Relaxed structures from a DFT study of Ir(CH2CCH2) adsorbed on Ir(211)

They can include metastable forms and reference structures, such as a clean host or a free molecule. Learned potentials proposed many of the starting structures, and made any amorphous part.

A slab (C3H4Ir73), relaxed in rev-vdW-DF2 with the first 36 atoms held:
80
Lattice="10.5678 0 0 -2.1136 10.3543 0 0 0 25" pbc="T T F"
Ir 9.511 0.863 6
Ir 7.397 2.589 6
Ir 5.284 4.314 6
Ir 3.17 6.04 6
Ir 1.057 7.766 6
Ir -1.057 9.492 6
Ir 3.523 0 6.788
Ir 1.409 1.726 6.788
Ir -0.705 3.451 6.788
Ir 7.75 5.177 6.788
Ir 5.636 6.903 6.788
Ir 3.523 8.629 6.788
Ir 5.988 0.863 7.575
Ir 3.875 2.589 7.575
Ir 1.761 4.314 7.575
Ir -0.352 6.04 7.575
Ir 8.102 7.766 7.575
Ir 5.988 9.492 7.575
Ir 0 0 8.363
Ir 8.454 1.726 8.363
Ir 6.341 3.451 8.363
Ir 4.227 5.177 8.363
Ir 2.114 6.903 8.363
Ir 0 8.629 8.363
Ir 2.466 0.863 9.151
Ir 0.352 2.589 9.151
Ir 8.806 4.314 9.151
Ir 6.693 6.04 9.151
Ir 4.579 7.766 9.151
Ir 2.466 9.492 9.151
Ir 7.045 0 9.938
Ir 4.932 1.726 9.938
Ir 2.818 3.451 9.938
Ir 0.705 5.177 9.938
Ir -1.409 6.903 9.938
Ir 7.045 8.629 9.938
Ir 9.494 0.849 10.722
Ir 7.382 2.574 10.714
Ir 5.274 4.291 10.716
Ir 3.156 6.022 10.709
Ir 1.035 7.753 10.71
Ir -1.076 9.476 10.702
Ir 1.39 1.7 11.467
Ir 9.842 3.433 11.457
Ir 7.735 5.15 11.459
Ir 5.625 6.876 11.466
Ir 3.499 8.607 11.469
Ir 1.388 10.328 11.478
Ir 1.772 4.32 12.249
Ir -0.353 6.036 12.245
Ir 5.984 0.855 12.261
Ir 3.874 2.602 12.283
Ir 8.117 7.769 12.26
Ir 5.997 9.507 12.258
Ir 8.459 1.73 13.146
Ir 4.233 5.176 13.091
Ir 2.16 6.895 13.061
Ir -2.111 10.35 13.129
Ir 6.338 3.452 13.159
Ir -0.013 8.65 13.156
Ir 2.454 0.877 13.802
Ir 0.348 2.565 13.775
Ir 8.769 4.305 13.782
Ir 6.703 6.03 13.787
Ir 4.606 7.76 13.789
Ir 2.433 9.456 13.884
Ir 4.883 1.65 14.508
Ir 9.14 6.892 14.531
Ir 6.999 8.565 14.505
Ir 4.877 10.278 14.505
Ir 2.769 3.458 14.565
Ir 0.602 5.043 14.563
Ir 1.072 7.584 15.305
H 3.77 5.523 15.962
C 2.882 4.9 16.161
C 1.602 5.645 16.198
H 3.023 4.306 17.082
C 1.073 6.528 17.181
H 0.021 6.463 17.479
H 1.755 6.883 17.965

A slab (C3H4Ir73), relaxed in rev-vdW-DF2 with the first 36 atoms held:
80
Lattice="10.5678 0 0 -2.1136 10.3543 0 0 0 25" pbc="T T F"
Ir 9.511 0.863 6
Ir 7.397 2.589 6
Ir 5.284 4.314 6
Ir 3.17 6.04 6
Ir 1.057 7.766 6
Ir -1.057 9.492 6
Ir 3.523 0 6.788
Ir 1.409 1.726 6.788
Ir -0.705 3.451 6.788
Ir 7.75 5.177 6.788
Ir 5.636 6.903 6.788
Ir 3.523 8.629 6.788
Ir 5.988 0.863 7.575
Ir 3.875 2.589 7.575
Ir 1.761 4.314 7.575
Ir -0.352 6.04 7.575
Ir 8.102 7.766 7.575
Ir 5.988 9.492 7.575
Ir 0 0 8.363
Ir 8.454 1.726 8.363
Ir 6.341 3.451 8.363
Ir 4.227 5.177 8.363
Ir 2.114 6.903 8.363
Ir 0 8.629 8.363
Ir 2.466 0.863 9.151
Ir 0.352 2.589 9.151
Ir 8.806 4.314 9.151
Ir 6.693 6.04 9.151
Ir 4.579 7.766 9.151
Ir 2.466 9.492 9.151
Ir 7.045 0 9.938
Ir 4.932 1.726 9.938
Ir 2.818 3.451 9.938
Ir 0.705 5.177 9.938
Ir -1.409 6.903 9.938
Ir 7.045 8.629 9.938
Ir 9.504 0.854 10.709
Ir 7.386 2.57 10.714
Ir 5.265 4.293 10.722
Ir 3.152 6.017 10.712
Ir 1.042 7.745 10.719
Ir -1.073 9.477 10.714
Ir 1.393 1.712 11.46
Ir 9.853 3.433 11.46
Ir 7.737 5.153 11.464
Ir 5.612 6.881 11.473
Ir 3.508 8.6 11.471
Ir 1.389 10.337 11.466
Ir 6.003 9.507 12.242
Ir 5.996 0.871 12.263
Ir 3.858 2.605 12.282
Ir 1.761 4.309 12.276
Ir -0.337 6.033 12.272
Ir 8.108 7.774 12.262
Ir 6.343 3.453 13.121
Ir 4.274 5.159 13.106
Ir 2.081 6.941 13.111
Ir 0 8.628 13.122
Ir 0.008 0.005 13.156
Ir 8.46 1.734 13.155
Ir 2.457 0.854 13.778
Ir 0.336 2.565 13.774
Ir 8.802 4.306 13.777
Ir 6.707 6.031 13.791
Ir 2.455 9.496 13.789
Ir 4.564 7.748 13.876
Ir 4.898 1.636 14.5
Ir 9.089 6.848 14.503
Ir 6.99 8.551 14.498
Ir 4.869 10.282 14.497
Ir 2.822 3.367 14.623
Ir 0.636 5.15 14.597
Ir 3.127 5.969 15.233
C 2.232 4.652 16.5
C 0.81 4.905 16.708
C 2.922 3.422 16.784
H 3.98 3.484 17.059
H 0.213 4.077 17.12
H 0.576 5.867 17.18
H 2.37 2.626 17.301

A slab (C3H4Ir73), relaxed in rev-vdW-DF2 with the first 36 atoms held:
80
Lattice="10.5678 0 0 -2.1136 10.3543 0 0 0 25" pbc="T T F"
Ir 9.511 0.863 6
Ir 7.397 2.589 6
Ir 5.284 4.314 6
Ir 3.17 6.04 6
Ir 1.057 7.766 6
Ir -1.057 9.492 6
Ir 3.523 0 6.788
Ir 1.409 1.726 6.788
Ir -0.705 3.451 6.788
Ir 7.75 5.177 6.788
Ir 5.636 6.903 6.788
Ir 3.523 8.629 6.788
Ir 5.988 0.863 7.575
Ir 3.875 2.589 7.575
Ir 1.761 4.314 7.575
Ir -0.352 6.04 7.575
Ir 8.102 7.766 7.575
Ir 5.988 9.492 7.575
Ir 0 0 8.363
Ir 8.454 1.726 8.363
Ir 6.341 3.451 8.363
Ir 4.227 5.177 8.363
Ir 2.114 6.903 8.363
Ir 0 8.629 8.363
Ir 2.466 0.863 9.151
Ir 0.352 2.589 9.151
Ir 8.806 4.314 9.151
Ir 6.693 6.04 9.151
Ir 4.579 7.766 9.151
Ir 2.466 9.492 9.151
Ir 7.045 0 9.938
Ir 4.932 1.726 9.938
Ir 2.818 3.451 9.938
Ir 0.705 5.177 9.938
Ir -1.409 6.903 9.938
Ir 7.045 8.629 9.938
Ir 9.5 0.842 10.714
Ir 7.38 2.566 10.718
Ir 5.268 4.298 10.714
Ir 3.163 6.03 10.709
Ir 1.046 7.744 10.716
Ir -1.068 9.47 10.71
Ir 1.392 1.706 11.47
Ir 9.846 3.422 11.471
Ir 7.731 5.158 11.462
Ir 5.621 6.887 11.458
Ir 3.511 8.607 11.458
Ir 1.398 10.327 11.469
Ir 5.998 0.861 12.259
Ir 3.886 2.595 12.266
Ir 1.767 4.317 12.251
Ir -0.346 6.046 12.264
Ir 8.091 7.784 12.283
Ir 5.983 9.49 12.264
Ir 8.418 1.755 13.099
Ir 6.341 3.453 13.127
Ir 2.118 6.904 13.148
Ir 0.004 8.624 13.122
Ir -2.069 10.32 13.111
Ir 4.235 5.178 13.155
Ir 2.48 0.849 13.793
Ir 8.797 4.323 13.793
Ir 6.691 6.027 13.773
Ir 4.556 7.738 13.762
Ir 2.476 9.48 13.784
Ir 0.338 2.553 13.879
Ir 4.885 1.658 14.506
Ir 2.764 3.368 14.499
Ir 0.642 5.107 14.501
Ir 9.119 6.825 14.511
Ir 7.047 8.569 14.608
Ir 4.867 10.31 14.639
Ir 9.452 0.892 15.248
C 5.768 9.77 16.385
H 5.377 7.636 16.514
C 6.169 8.389 16.57
C 8.539 0.496 17.094
H 7.937 1.386 17.316
H 6.895 8.191 17.372
H 9.245 0.219 17.893

A slab (C3H4Ir73), relaxed in rev-vdW-DF2 with the first 36 atoms held:
80
Lattice="10.5678 0 0 -2.1136 10.3543 0 0 0 25" pbc="T T F"
Ir 9.511 0.863 6
Ir 7.397 2.589 6
Ir 5.284 4.314 6
Ir 3.17 6.04 6
Ir 1.057 7.766 6
Ir -1.057 9.492 6
Ir 3.523 0 6.788
Ir 1.409 1.726 6.788
Ir -0.705 3.451 6.788
Ir 7.75 5.177 6.788
Ir 5.636 6.903 6.788
Ir 3.523 8.629 6.788
Ir 5.988 0.863 7.575
Ir 3.875 2.589 7.575
Ir 1.761 4.314 7.575
Ir -0.352 6.04 7.575
Ir 8.102 7.766 7.575
Ir 5.988 9.492 7.575
Ir 0 0 8.363
Ir 8.454 1.726 8.363
Ir 6.341 3.451 8.363
Ir 4.227 5.177 8.363
Ir 2.114 6.903 8.363
Ir 0 8.629 8.363
Ir 2.466 0.863 9.151
Ir 0.352 2.589 9.151
Ir 8.806 4.314 9.151
Ir 6.693 6.04 9.151
Ir 4.579 7.766 9.151
Ir 2.466 9.492 9.151
Ir 7.045 0 9.938
Ir 4.932 1.726 9.938
Ir 2.818 3.451 9.938
Ir 0.705 5.177 9.938
Ir -1.409 6.903 9.938
Ir 7.045 8.629 9.938
Ir 9.504 0.845 10.726
Ir 7.384 2.572 10.715
Ir 5.277 4.297 10.724
Ir 3.161 6.023 10.722
Ir 1.044 7.746 10.707
Ir -1.065 9.475 10.717
Ir 1.387 1.709 11.491
Ir 9.85 3.433 11.47
Ir 7.739 5.148 11.463
Ir 5.622 6.877 11.453
Ir 3.505 8.604 11.463
Ir 1.386 10.332 11.478
Ir 8.095 7.754 12.238
Ir 5.984 0.878 12.261
Ir 3.862 2.576 12.258
Ir 1.769 4.311 12.261
Ir -0.35 6.043 12.261
Ir 5.985 9.491 12.253
Ir 10.537 0.009 13.085
Ir 8.456 1.728 13.118
Ir 4.232 5.184 13.149
Ir 2.113 6.899 13.123
Ir 0.064 8.614 13.136
Ir 6.349 3.452 13.157
Ir 8.798 4.277 13.777
Ir 6.688 6.028 13.78
Ir 4.576 7.75 13.781
Ir 2.478 9.485 13.794
Ir 0.346 2.583 13.93
Ir 2.405 0.864 13.997
Ir 4.927 1.638 14.503
Ir 2.84 3.478 14.521
Ir 0.609 5.173 14.504
Ir 9.13 6.867 14.547
Ir 6.99 8.572 14.525
Ir 4.886 10.281 14.504
Ir -1.247 9.369 15.247
C 1.177 1.751 15.643
C 2.094 2.723 16.313
C 0.529 0.68 16.442
H 9.999 0.766 16.506
H 2.862 2.253 16.949
H 1.537 3.491 16.881
H 0.982 0.582 17.444

A slab (C3H4Ir73), relaxed in rev-vdW-DF2 with the first 36 atoms held:
80
Lattice="10.5678 0 0 -2.1136 10.3543 0 0 0 25" pbc="T T F"
Ir 9.511 0.863 6
Ir 7.397 2.589 6
Ir 5.284 4.314 6
Ir 3.17 6.04 6
Ir 1.057 7.766 6
Ir -1.057 9.492 6
Ir 3.523 0 6.788
Ir 1.409 1.726 6.788
Ir -0.705 3.451 6.788
Ir 7.75 5.177 6.788
Ir 5.636 6.903 6.788
Ir 3.523 8.629 6.788
Ir 5.988 0.863 7.575
Ir 3.875 2.589 7.575
Ir 1.761 4.314 7.575
Ir -0.352 6.04 7.575
Ir 8.102 7.766 7.575
Ir 5.988 9.492 7.575
Ir 0 0 8.363
Ir 8.454 1.726 8.363
Ir 6.341 3.451 8.363
Ir 4.227 5.177 8.363
Ir 2.114 6.903 8.363
Ir 0 8.629 8.363
Ir 2.466 0.863 9.151
Ir 0.352 2.589 9.151
Ir 8.806 4.314 9.151
Ir 6.693 6.04 9.151
Ir 4.579 7.766 9.151
Ir 2.466 9.492 9.151
Ir 7.045 0 9.938
Ir 4.932 1.726 9.938
Ir 2.818 3.451 9.938
Ir 0.705 5.177 9.938
Ir -1.409 6.903 9.938
Ir 7.045 8.629 9.938
Ir 9.494 0.848 10.715
Ir 7.386 2.574 10.721
Ir 5.28 4.303 10.711
Ir 3.155 6.028 10.723
Ir 1.046 7.753 10.712
Ir -1.066 9.473 10.722
Ir 1.39 1.702 11.473
Ir 9.846 3.422 11.46
Ir 7.731 5.149 11.456
Ir 5.62 6.878 11.465
Ir 3.497 8.608 11.48
Ir 1.387 10.329 11.484
Ir 3.876 2.584 12.248
Ir -0.361 6.031 12.236
Ir 5.965 0.836 12.261
Ir 1.76 4.322 12.251
Ir 8.107 7.766 12.26
Ir 5.986 9.502 12.26
Ir 10.552 0.006 13.114
Ir 4.233 5.17 13.123
Ir 2.157 6.886 13.107
Ir -0.04 8.656 13.077
Ir 8.449 1.73 13.156
Ir 6.333 3.455 13.165
Ir 0.334 2.563 13.775
Ir 8.789 4.302 13.777
Ir 6.696 6.028 13.782
Ir 4.599 7.764 13.793
Ir 2.456 0.884 13.869
Ir 2.417 9.498 14.075
Ir 4.917 1.742 14.505
Ir 2.752 3.432 14.498
Ir 0.653 5.104 14.531
Ir 9.138 6.862 14.545
Ir 7.006 8.558 14.505
Ir 4.913 10.284 14.512
Ir 0.961 7.548 15.269
C 2.45 0.198 15.88
C 1.437 9.554 15.881
H -0.653 10.112 16.088
H 2.639 1.023 16.586
C 1.748 8.636 16.93
H 2.771 8.267 17.061
H 1.13 8.645 17.836
